Relaxed structures: P42/mnm Ti2N(210) on P63mc AlN(0001)A

2 cells of Ti2N(210) on 8 of AlN(0001)A, with [001] along [11-20]; the film is strained by +2.6% and −2.6% in the plane and +0.2% along its normal. The learned potential PET-MAD placed the film on the substrate, for up to three pairs of terminations. DFT then relaxed up to 6 Å on each side of the interface, with the rest of the substrate held and the rest of the film rigid, and the same atoms of each slab alone.

The interface (72 Al, 96 N and 48 Ti atoms), relaxed in r2SCAN+rVV10:
216
Lattice="6.2031 0 0 0 10.7442 0 0 0 48" pbc="T T F"
N 1.55 0.866 6.709
N 3.122 3.594 6.705
N 6.178 3.592 6.708
N 4.652 6.238 6.709
N 0.02 8.966 6.705
N 3.076 8.964 6.708
Al 0.213 1.912 7.241
Al 2.885 1.915 7.24
Al 1.548 4.227 7.24
Al 4.651 4.475 7.155
Al 3.315 7.284 7.241
Al 5.987 7.287 7.24
Al 4.65 9.599 7.24
Al 1.549 9.847 7.155
N 3.123 1.777 9.094
N 6.18 1.777 9.096
N 1.55 4.501 9.095
N 4.652 4.476 9.124
N 0.022 7.149 9.094
N 3.079 7.149 9.096
N 1.55 9.848 9.124
N 4.652 9.873 9.095
Al 1.55 0.866 9.67
Al 4.651 0.894 9.696
Al 3.126 3.595 9.67
Al 6.177 3.595 9.67
Al 4.652 6.238 9.67
Al 1.55 6.266 9.696
Al 0.024 8.967 9.67
Al 3.076 8.967 9.67
N 1.551 0.895 11.567
N 4.652 0.895 11.567
N 0 3.581 11.567
N 3.102 3.581 11.567
N 1.551 6.267 11.567
N 4.652 6.267 11.567
N 0 8.954 11.567
N 3.102 8.954 11.567
Al 0 1.791 12.155
Al 3.102 1.791 12.155
Al 1.551 4.477 12.155
Al 4.652 4.477 12.155
Al 0 7.163 12.155
Al 3.102 7.163 12.155
Al 1.551 9.849 12.155
Al 4.652 9.849 12.155
N 0 1.791 14.053
N 3.102 1.791 14.053
N 1.551 4.477 14.053
N 4.652 4.477 14.053
N 0 7.163 14.053
N 3.102 7.163 14.053
N 1.551 9.849 14.053
N 4.652 9.849 14.053
Al 1.551 0.895 14.641
Al 4.652 0.895 14.641
Al 0 3.581 14.641
Al 3.102 3.581 14.641
Al 1.551 6.267 14.641
Al 4.652 6.267 14.641
Al 0 8.954 14.641
Al 3.102 8.954 14.641
N 1.551 0.895 16.539
N 4.652 0.895 16.539
N 0 3.581 16.539
N 3.102 3.581 16.539
N 1.551 6.267 16.539
N 4.652 6.267 16.539
N 0 8.954 16.539
N 3.102 8.954 16.539
Al 0 1.791 17.127
Al 3.102 1.791 17.127
Al 1.551 4.477 17.127
Al 4.652 4.477 17.127
Al 0 7.163 17.127
Al 3.102 7.163 17.127
Al 1.551 9.849 17.127
Al 4.652 9.849 17.127
N 0 1.791 19.024
N 3.102 1.791 19.024
N 1.551 4.477 19.024
N 4.652 4.477 19.024
N 0 7.163 19.024
N 3.102 7.163 19.024
N 1.551 9.849 19.024
N 4.652 9.849 19.024
Al 1.551 0.895 19.613
Al 4.652 0.895 19.613
Al 0 3.581 19.613
Al 3.102 3.581 19.613
Al 1.551 6.267 19.613
Al 4.652 6.267 19.613
Al 0 8.954 19.613
Al 3.102 8.954 19.613
N 1.551 0.895 21.51
N 4.652 0.895 21.51
N 0 3.581 21.51
N 3.102 3.581 21.51
N 1.551 6.267 21.51
N 4.652 6.267 21.51
N 0 8.954 21.51
N 3.102 8.954 21.51
Al 0 1.791 22.099
Al 3.102 1.791 22.099
Al 1.551 4.477 22.099
Al 4.652 4.477 22.099
Al 0 7.163 22.099
Al 3.102 7.163 22.099
Al 1.551 9.849 22.099
Al 4.652 9.849 22.099
N 0.001 1.811 24.024
N 3.102 1.811 24.014
N 1.551 4.453 24.049
N 4.654 4.454 24.049
N 3.102 7.147 23.996
N 0.001 7.156 23.981
N 1.544 9.86 23.959
N 4.66 9.86 23.959
Al 0 8.957 24.548
Al 3.102 8.972 24.508
Al 1.556 0.89 24.563
Al 4.648 0.89 24.563
Al 1.536 6.26 24.582
Al 4.668 6.26 24.582
Al 0 3.582 24.666
Al 3.102 3.577 24.673
N 3.102 8.992 26.344
N 1.556 0.886 26.442
N 4.649 0.886 26.442
N 0.001 8.975 26.414
N 1.533 6.266 26.47
N 4.672 6.266 26.47
N 0.001 3.582 26.72
N 3.103 3.591 26.709
Al 3.103 7.218 26.893
Al 0.001 1.687 27.045
Al 3.102 1.683 27.143
Al 0.001 7.228 27.122
Al 1.572 9.832 27.072
Al 4.633 9.832 27.072
Al 1.556 4.569 27.222
Al 4.649 4.569 27.222
N 3.103 7.416 28.687
N 0.002 1.436 28.943
N 1.569 4.632 29.283
N 4.638 4.632 29.283
Ti 3.103 3.244 29.384
Ti 0.002 3.305 29.357
Ti 1.623 8.477 29.57
Ti 4.585 8.476 29.57
Ti 1.608 0.633 29.681
Ti 4.599 0.632 29.681
Ti 0.002 6.016 29.958
Ti 3.104 6.044 30.006
N 0.002 7.912 30.749
N 3.104 7.942 31.016
Ti 1.532 4.239 31.572
Ti 4.676 4.239 31.572
Ti 0.002 9.784 31.564
Ti 3.104 9.842 31.593
N 1.535 0.453 31.797
N 4.672 0.453 31.797
Ti 3.104 1.788 32.08
Ti 1.506 7.371 32.088
Ti 4.701 7.371 32.088
Ti 0.002 1.777 32.159
N 0.002 3.684 32.923
N 3.104 3.675 32.897
Ti 0.002 5.562 33.703
Ti 3.104 5.553 33.672
Ti 1.554 10.667 33.83
Ti 4.653 10.667 33.83
N 1.561 6.91 34.076
N 4.647 6.91 34.076
Ti 1.562 3.192 34.244
Ti 4.646 3.192 34.244
Ti 0.003 8.254 34.5
Ti 3.104 8.254 34.5
N 0.001 10.168 35.165
N 3.102 10.168 35.165
Ti 0.003 1.34 35.826
Ti 3.104 1.34 35.826
Ti 1.553 6.319 36.022
Ti 4.654 6.319 36.022
N 1.554 2.647 36.269
N 4.656 2.647 36.269
Ti 1.551 9.668 36.493
Ti 4.653 9.668 36.493
Ti 0.003 3.992 36.627
Ti 3.105 3.992 36.627
N 0.002 5.897 37.335
N 3.103 5.897 37.335
Ti 0.001 7.79 38.131
Ti 3.103 7.79 38.131
Ti 1.552 2.179 38.253
Ti 4.654 2.179 38.253
N 1.553 9.153 38.512
N 4.655 9.153 38.512
Ti 1.552 5.37 38.641
Ti 4.654 5.37 38.641
Ti 0.003 10.555 38.733
Ti 3.105 10.555 38.733
N 3.101 1.674 39.614
N 6.202 1.674 39.614
Ti 0.001 3.618 40.278
Ti 3.103 3.618 40.278
Ti 1.558 8.955 40.603
Ti 4.66 8.955 40.603
N 1.551 5 40.746
N 4.652 5 40.746
Ti 1.55 1.153 40.791
Ti 4.652 1.153 40.791
Ti 0.002 6.284 40.854
Ti 3.103 6.284 40.854
N 0.007 8.118 41.338
N 3.109 8.118 41.338

The strained slab of P42/mnm Ti2N(210) alone (24 N and 48 Ti atoms), relaxed in r2SCAN+rVV10:
72
Lattice="6.2031 0 0 0 10.7442 0 0 0 25.6" pbc="T T F"
Ti 0.006 3.3 6.817
Ti 3.107 3.3 6.817
N 1.556 4.598 6.903
N 4.658 4.598 6.903
Ti 1.556 8.501 6.904
Ti 4.658 8.501 6.904
Ti 1.556 0.823 7.262
Ti 4.658 0.823 7.262
Ti 0.005 6.002 7.338
Ti 3.107 6.002 7.338
N 0.005 7.95 8.074
N 3.107 7.95 8.074
Ti 0.005 9.862 8.885
Ti 3.107 9.862 8.885
Ti 1.556 4.26 9.012
Ti 4.658 4.26 9.012
N 1.556 0.495 9.238
N 4.658 0.495 9.238
Ti 1.556 7.468 9.429
Ti 4.658 7.468 9.429
Ti 0.005 1.841 9.545
Ti 3.107 1.841 9.545
N 0.006 3.733 10.337
N 3.107 3.733 10.337
Ti 0.006 5.631 11.058
Ti 3.107 5.631 11.058
Ti 1.556 10.695 11.214
Ti 4.657 10.695 11.214
N 1.557 6.973 11.433
N 4.658 6.973 11.433
Ti 1.557 3.251 11.649
Ti 4.658 3.251 11.649
Ti 0.006 8.298 11.88
Ti 3.108 8.298 11.88
N 0.004 10.212 12.545
N 3.106 10.212 12.545
Ti 0.006 1.384 13.206
Ti 3.108 1.384 13.206
Ti 1.556 6.363 13.402
Ti 4.658 6.363 13.402
N 1.557 2.692 13.649
N 4.659 2.692 13.649
Ti 1.555 9.712 13.873
Ti 4.656 9.712 13.873
Ti 0.006 4.036 14.008
Ti 3.108 4.036 14.008
N 0.005 5.941 14.715
N 3.107 5.941 14.715
Ti 0.005 7.834 15.511
Ti 3.106 7.834 15.511
Ti 1.556 2.223 15.633
Ti 4.657 2.223 15.633
N 1.556 9.197 15.892
N 4.658 9.197 15.892
Ti 1.555 5.414 16.021
Ti 4.657 5.414 16.021
Ti 0.007 10.599 16.113
Ti 3.108 10.599 16.113
N 0.002 1.718 16.994
N 3.104 1.718 16.994
Ti 0.004 3.662 17.658
Ti 3.106 3.662 17.658
Ti 1.561 8.999 17.983
Ti 4.663 8.999 17.983
N 1.554 5.044 18.127
N 4.656 5.044 18.127
Ti 1.553 1.196 18.171
Ti 4.655 1.196 18.171
Ti 0.005 6.328 18.234
Ti 3.107 6.328 18.234
N 0.01 8.162 18.718
N 3.112 8.162 18.718

The interface (72 Al, 96 N and 48 Ti atoms), relaxed in r2SCAN+rVV10:
216
Lattice="6.2031 0 0 0 10.7442 0 0 0 48" pbc="T T F"
N 1.55 0.866 7.028
N 3.122 3.594 7.025
N 6.178 3.592 7.028
N 4.652 6.238 7.028
N 0.02 8.966 7.025
N 3.076 8.964 7.028
Al 4.651 4.475 7.475
Al 1.549 9.847 7.475
Al 0.213 1.912 7.561
Al 2.885 1.915 7.56
Al 1.548 4.227 7.56
Al 3.315 7.284 7.561
Al 5.987 7.287 7.56
Al 4.65 9.599 7.56
N 3.123 1.777 9.414
N 6.18 1.777 9.415
N 1.55 4.501 9.414
N 4.652 4.476 9.443
N 0.022 7.149 9.414
N 3.079 7.149 9.415
N 1.55 9.848 9.443
N 4.652 9.873 9.414
Al 1.55 0.866 9.989
Al 4.651 0.894 10.015
Al 3.126 3.595 9.989
Al 6.177 3.595 9.989
Al 4.652 6.238 9.989
Al 1.55 6.266 10.015
Al 0.024 8.967 9.989
Al 3.076 8.967 9.989
N 1.551 0.895 11.886
N 4.652 0.895 11.886
N 0 3.581 11.886
N 3.102 3.581 11.886
N 1.551 6.267 11.886
N 4.652 6.267 11.886
N 0 8.954 11.886
N 3.102 8.954 11.886
Al 0 1.791 12.475
Al 3.102 1.791 12.475
Al 1.551 4.477 12.475
Al 4.652 4.477 12.475
Al 0 7.163 12.475
Al 3.102 7.163 12.475
Al 1.551 9.849 12.475
Al 4.652 9.849 12.475
N 0 1.791 14.372
N 3.102 1.791 14.372
N 1.551 4.477 14.372
N 4.652 4.477 14.372
N 0 7.163 14.372
N 3.102 7.163 14.372
N 1.551 9.849 14.372
N 4.652 9.849 14.372
Al 1.551 0.895 14.961
Al 4.652 0.895 14.961
Al 0 3.581 14.961
Al 3.102 3.581 14.961
Al 1.551 6.267 14.961
Al 4.652 6.267 14.961
Al 0 8.954 14.961
Al 3.102 8.954 14.961
N 1.551 0.895 16.858
N 4.652 0.895 16.858
N 0 3.581 16.858
N 3.102 3.581 16.858
N 1.551 6.267 16.858
N 4.652 6.267 16.858
N 0 8.954 16.858
N 3.102 8.954 16.858
Al 0 1.791 17.447
Al 3.102 1.791 17.447
Al 1.551 4.477 17.447
Al 4.652 4.477 17.447
Al 0 7.163 17.447
Al 3.102 7.163 17.447
Al 1.551 9.849 17.447
Al 4.652 9.849 17.447
N 0 1.791 19.344
N 3.102 1.791 19.344
N 1.551 4.477 19.344
N 4.652 4.477 19.344
N 0 7.163 19.344
N 3.102 7.163 19.344
N 1.551 9.849 19.344
N 4.652 9.849 19.344
Al 1.551 0.895 19.933
Al 4.652 0.895 19.933
Al 0 3.581 19.933
Al 3.102 3.581 19.933
Al 1.551 6.267 19.933
Al 4.652 6.267 19.933
Al 0 8.954 19.933
Al 3.102 8.954 19.933
N 1.551 0.895 21.83
N 4.652 0.895 21.83
N 0 3.581 21.83
N 3.102 3.581 21.83
N 1.551 6.267 21.83
N 4.652 6.267 21.83
N 0 8.954 21.83
N 3.102 8.954 21.83
Al 0 1.791 22.418
Al 3.102 1.791 22.418
Al 1.551 4.477 22.418
Al 4.652 4.477 22.418
Al 0 7.163 22.418
Al 3.102 7.163 22.418
Al 1.551 9.849 22.418
Al 4.652 9.849 22.418
N 0.003 1.771 24.332
N 3.101 1.769 24.331
N 1.552 4.465 24.303
N 4.651 4.466 24.32
N 3.101 7.187 24.289
N 6.201 7.188 24.292
N 4.654 9.854 24.347
N 1.55 9.848 24.352
Al 1.55 6.279 24.814
Al 4.649 6.286 24.83
Al 0.007 3.559 24.891
Al 3.093 3.554 24.895
Al 3.106 8.961 24.938
Al 6.201 8.962 24.944
Al 1.552 0.888 24.957
Al 4.653 0.895 24.951
N 1.546 6.289 26.66
N 4.646 6.307 26.685
N 0.012 3.567 26.79
N 3.088 3.554 26.799
N 1.553 0.893 26.887
N 4.657 0.918 26.884
N 3.118 8.954 26.868
N 6.191 8.951 26.89
Al 4.649 4.524 27.224
Al 1.552 4.547 27.289
Al 0.01 7.117 27.322
Al 3.077 7.126 27.338
Al 0.011 1.792 27.486
Al 3.098 1.772 27.507
Al 4.65 9.882 27.524
Al 1.56 9.843 27.553
N 4.645 4.748 29.046
N 1.561 4.901 29.145
N 0.021 1.863 29.506
N 3.102 1.791 29.567
N 4.69 7.227 29.662
Ti 3.173 8.676 29.739
Ti 6.16 8.662 29.727
Ti 1.587 3.118 29.76
Ti 4.639 3.066 29.783
Ti 6.12 5.742 29.994
Ti 3.198 5.806 29.953
Ti 1.477 0.383 30.411
Ti 4.758 0.399 30.437
N 1.573 9.19 30.991
N 4.659 9.276 31.092
Ti 1.58 7.348 31.811
Ti 4.657 7.348 31.783
Ti 3.11 2.202 31.874
Ti 0.025 2.488 31.869
N 0.032 0.621 31.982
N 0.021 5.982 32.074
N 3.11 5.991 32.063
Ti 0.03 9.505 32.402
Ti 3.107 9.705 32.355
Ti 1.589 4.681 32.488
Ti 4.64 4.681 32.484
N 1.576 2.771 33.233
N 4.658 2.77 33.226
Ti 1.5 0.815 33.758
Ti 4.73 0.818 33.759
Ti 0.01 6.566 34.089
Ti 3.12 6.556 34.097
N 3.117 10.301 34.315
N 0.015 10.219 34.358
Ti 0.015 3.185 34.564
Ti 3.116 3.185 34.564
Ti 1.567 8.951 34.76
Ti 4.668 8.951 34.76
N 1.565 7.036 35.425
N 4.666 7.036 35.425
Ti 1.567 5.12 36.086
Ti 4.669 5.12 36.086
Ti 0.015 0.141 36.282
Ti 3.117 0.141 36.282
N 0.016 3.809 36.518
N 3.117 3.809 36.518
Ti 0.014 7.534 36.736
Ti 3.116 7.534 36.736
Ti 1.567 2.466 36.888
Ti 4.668 2.466 36.888
N 1.566 0.561 37.599
N 4.667 0.561 37.599
Ti 1.567 9.415 38.437
Ti 4.669 9.415 38.437
Ti 0.015 4.262 38.527
Ti 3.116 4.262 38.527
N 0.016 8.048 38.713
N 3.117 8.048 38.713
Ti 0.014 1.104 38.898
Ti 3.116 1.104 38.898
Ti 1.567 6.658 39.004
Ti 4.669 6.658 39.004
N 1.563 4.783 39.888
N 4.665 4.783 39.888
Ti 1.565 2.816 40.563
Ti 4.667 2.816 40.563
Ti 0.018 8.247 40.74
Ti 3.119 8.247 40.74
N 0.013 1.393 41.008
N 3.114 1.393 41.008
Ti 1.567 0.087 41.07
Ti 4.668 0.087 41.07
Ti 0.012 5.357 41.057
Ti 3.114 5.357 41.057

The strained slab of P42/mnm Ti2N(210) alone (24 N and 48 Ti atoms), relaxed in r2SCAN+rVV10:
72
Lattice="6.2031 0 0 0 10.7442 0 0 0 25.6" pbc="T T F"
N 1.564 4.909 6.923
N 4.665 4.908 6.923
Ti 1.563 3.06 7.301
Ti 4.665 3.06 7.301
N 0.013 1.781 7.416
N 3.114 1.781 7.416
Ti 0.013 8.678 7.464
Ti 3.115 8.678 7.464
Ti 0.013 5.725 7.65
Ti 3.115 5.725 7.65
Ti 1.564 0.408 7.907
Ti 4.665 0.408 7.907
N 1.564 9.232 8.638
N 4.666 9.232 8.638
Ti 1.564 7.351 9.477
Ti 4.665 7.351 9.477
Ti 0.013 2.17 9.551
Ti 3.115 2.17 9.551
N 0.013 5.956 9.708
N 3.115 5.956 9.708
Ti 0.013 9.721 9.984
Ti 3.115 9.721 9.984
Ti 1.564 4.613 10.124
Ti 4.666 4.613 10.124
N 1.564 2.71 10.869
N 4.665 2.71 10.869
Ti 1.564 0.816 11.587
Ti 4.666 0.816 11.587
Ti 0.013 6.5 11.732
Ti 3.115 6.5 11.732
N 0.014 10.22 11.972
N 3.115 10.22 11.972
Ti 0.013 3.141 12.211
Ti 3.115 3.141 12.211
Ti 1.565 8.907 12.407
Ti 4.667 8.907 12.407
N 1.563 6.992 13.072
N 4.665 6.992 13.072
Ti 1.565 5.076 13.733
Ti 4.667 5.076 13.733
Ti 0.014 0.097 13.929
Ti 3.115 0.097 13.929
N 0.014 3.765 14.165
N 3.115 3.765 14.165
Ti 0.012 7.49 14.383
Ti 3.114 7.49 14.383
Ti 1.565 2.422 14.535
Ti 4.666 2.422 14.535
N 1.564 0.517 15.246
N 4.665 0.517 15.246
Ti 1.566 9.371 16.084
Ti 4.667 9.371 16.084
Ti 0.013 4.218 16.174
Ti 3.115 4.218 16.174
N 0.014 8.004 16.36
N 3.116 8.004 16.36
Ti 0.013 1.06 16.545
Ti 3.114 1.06 16.545
Ti 1.565 6.614 16.651
Ti 4.667 6.614 16.651
N 1.561 4.739 17.535
N 4.663 4.739 17.535
Ti 1.564 2.772 18.21
Ti 4.665 2.772 18.21
Ti 0.016 8.203 18.387
Ti 3.117 8.203 18.387
Ti 1.565 0.043 18.717
Ti 4.667 0.043 18.717
N 0.011 1.349 18.655
N 3.112 1.349 18.655
Ti 0.011 5.313 18.704
Ti 3.112 5.313 18.704

The interface (72 Al, 96 N and 48 Ti atoms), relaxed in r2SCAN+rVV10:
216
Lattice="6.2031 0 0 0 10.7442 0 0 0 48" pbc="T T F"
Al 4.657 2.681 6.693
Al 1.555 8.053 6.693
N 4.655 1.018 7.536
N 3.211 3.513 7.54
N 6.096 3.517 7.538
N 1.554 6.39 7.536
N 0.109 8.885 7.54
N 2.994 8.889 7.538
N 1.551 0.893 7.776
N 4.653 6.265 7.776
Al 1.553 4.474 7.939
Al 4.655 9.846 7.939
Al 0.09 1.737 8.296
Al 3.015 1.736 8.295
Al 4.652 4.574 8.295
Al 3.191 7.109 8.296
Al 6.116 7.108 8.295
Al 1.551 9.946 8.295
N 1.552 4.478 9.955
N 4.653 9.851 9.955
N 3.109 1.798 10.159
N 6.189 1.798 10.159
N 4.653 4.465 10.157
N 0.007 7.17 10.159
N 3.088 7.17 10.159
N 1.551 9.837 10.157
Al 1.548 0.896 10.711
Al 4.65 0.883 10.694
Al 0.013 3.588 10.693
Al 3.09 3.588 10.695
Al 1.549 6.255 10.694
Al 4.649 6.269 10.711
Al 3.115 8.96 10.693
Al 6.192 8.96 10.695
N 1.551 0.895 12.588
N 4.652 0.895 12.588
N 0 3.581 12.588
N 3.102 3.581 12.588
N 1.551 6.267 12.588
N 4.652 6.267 12.588
N 0 8.954 12.588
N 3.102 8.954 12.588
Al 0 1.791 13.177
Al 3.102 1.791 13.177
Al 1.551 4.477 13.177
Al 4.652 4.477 13.177
Al 0 7.163 13.177
Al 3.102 7.163 13.177
Al 1.551 9.849 13.177
Al 4.652 9.849 13.177
N 0 1.791 15.074
N 3.102 1.791 15.074
N 1.551 4.477 15.074
N 4.652 4.477 15.074
N 0 7.163 15.074
N 3.102 7.163 15.074
N 1.551 9.849 15.074
N 4.652 9.849 15.074
Al 1.551 0.895 15.663
Al 4.652 0.895 15.663
Al 0 3.581 15.663
Al 3.102 3.581 15.663
Al 1.551 6.267 15.663
Al 4.652 6.267 15.663
Al 0 8.954 15.663
Al 3.102 8.954 15.663
N 1.551 0.895 17.56
N 4.652 0.895 17.56
N 0 3.581 17.56
N 3.102 3.581 17.56
N 1.551 6.267 17.56
N 4.652 6.267 17.56
N 0 8.954 17.56
N 3.102 8.954 17.56
Al 0 1.791 18.149
Al 3.102 1.791 18.149
Al 1.551 4.477 18.149
Al 4.652 4.477 18.149
Al 0 7.163 18.149
Al 3.102 7.163 18.149
Al 1.551 9.849 18.149
Al 4.652 9.849 18.149
N 0 1.791 20.046
N 3.102 1.791 20.046
N 1.551 4.477 20.046
N 4.652 4.477 20.046
N 0 7.163 20.046
N 3.102 7.163 20.046
N 1.551 9.849 20.046
N 4.652 9.849 20.046
Al 1.551 0.895 20.635
Al 4.652 0.895 20.635
Al 0 3.581 20.635
Al 3.102 3.581 20.635
Al 1.551 6.267 20.635
Al 4.652 6.267 20.635
Al 0 8.954 20.635
Al 3.102 8.954 20.635
N 1.551 0.895 22.532
N 4.652 0.895 22.532
N 0 3.581 22.532
N 3.102 3.581 22.532
N 1.551 6.267 22.532
N 4.652 6.267 22.532
N 0 8.954 22.532
N 3.102 8.954 22.532
Al 0.002 1.802 23.107
Al 3.13 1.793 23.086
Al 1.542 4.485 23.127
Al 4.652 4.473 23.127
Al 0.002 7.168 23.144
Al 3.076 7.162 23.122
Al 1.549 9.835 23.133
Al 4.657 9.845 23.123
N 0.079 1.818 24.988
N 3.233 1.785 24.95
N 1.508 4.488 25.017
N 4.618 4.488 25.045
N 2.991 7.157 25.016
N 4.677 9.82 25.012
N 6.148 7.173 25.064
N 1.563 9.835 25.068
Al 1.667 0.935 25.441
Al 4.552 6.302 25.527
Al 4.79 0.847 25.625
Al 3.035 3.554 25.564
Al 3.152 8.927 25.63
Al 6.193 3.599 25.662
Al 1.451 6.225 25.738
Al 6.186 8.96 25.715
N 1.862 0.998 27.283
N 3.011 3.478 27.412
N 4.369 6.338 27.412
N 5.029 0.863 27.471
N 3.126 8.895 27.52
N 6.015 3.578 27.556
N 0.15 8.941 27.645
Al 4.47 4.546 27.697
N 1.259 6.247 27.669
Al 1.674 10.012 27.685
Al 3.503 1.715 27.861
Al 0.333 1.839 27.851
Al 5.893 7.19 28.001
Al 2.803 7.139 28.061
Ti 2.457 3.603 29.342
Ti 3.809 9.25 29.413
N 0.826 2.141 29.711
Ti 5.541 3.547 29.685
Ti 0.716 9.021 29.701
N 3.826 2.172 29.76
Ti 1.004 5.886 29.872
Ti 4.136 5.879 30.032
Ti 5.349 0.802 30.148
Ti 2.251 0.748 30.218
N 5.38 9.599 30.809
N 2.34 9.542 30.891
Ti 2.389 7.651 31.576
Ti 5.523 7.676 31.588
Ti 0.791 2.568 31.77
Ti 3.934 2.591 31.789
N 0.869 6.311 31.938
N 3.971 6.339 31.993
Ti 3.901 10.043 32.185
Ti 0.775 10.054 32.218
Ti 2.41 4.993 32.32
Ti 5.537 5.004 32.346
N 2.37 3.104 33.078
N 5.481 3.091 33.101
Ti 2.372 1.185 33.776
Ti 5.461 1.176 33.805
Ti 0.843 6.891 33.947
Ti 3.932 6.9 33.952
N 0.824 10.592 34.189
N 3.917 10.585 34.181
Ti 0.832 3.554 34.407
Ti 3.93 3.553 34.411
Ti 2.378 9.267 34.632
Ti 5.479 9.267 34.632
N 2.376 7.352 35.297
N 5.477 7.352 35.297
Ti 2.378 5.436 35.958
Ti 5.479 5.436 35.958
Ti 0.826 0.457 36.153
Ti 3.928 0.457 36.153
N 0.827 4.129 36.4
N 3.929 4.129 36.4
Ti 0.825 7.853 36.625
Ti 3.926 7.853 36.625
Ti 2.378 2.785 36.759
Ti 5.479 2.785 36.759
N 2.377 0.88 37.466
N 5.478 0.88 37.466
Ti 2.376 9.73 38.262
Ti 5.478 9.73 38.262
Ti 0.825 4.598 38.384
Ti 3.927 4.598 38.384
N 0.827 8.368 38.643
N 3.928 8.368 38.643
Ti 0.825 1.407 38.773
Ti 3.927 1.407 38.773
Ti 2.378 6.966 38.865
Ti 5.48 6.966 38.865
N 2.374 5.102 39.746
N 5.476 5.102 39.746
Ti 2.376 3.159 40.409
Ti 5.477 3.159 40.409
Ti 0.831 8.566 40.734
Ti 3.933 8.566 40.734
N 0.824 1.776 40.878
N 3.926 1.776 40.878
Ti 0.823 5.624 40.923
Ti 3.925 5.624 40.923
Ti 2.377 0.493 40.985
Ti 5.478 0.493 40.985
N 2.382 9.402 41.469
N 5.484 9.402 41.469
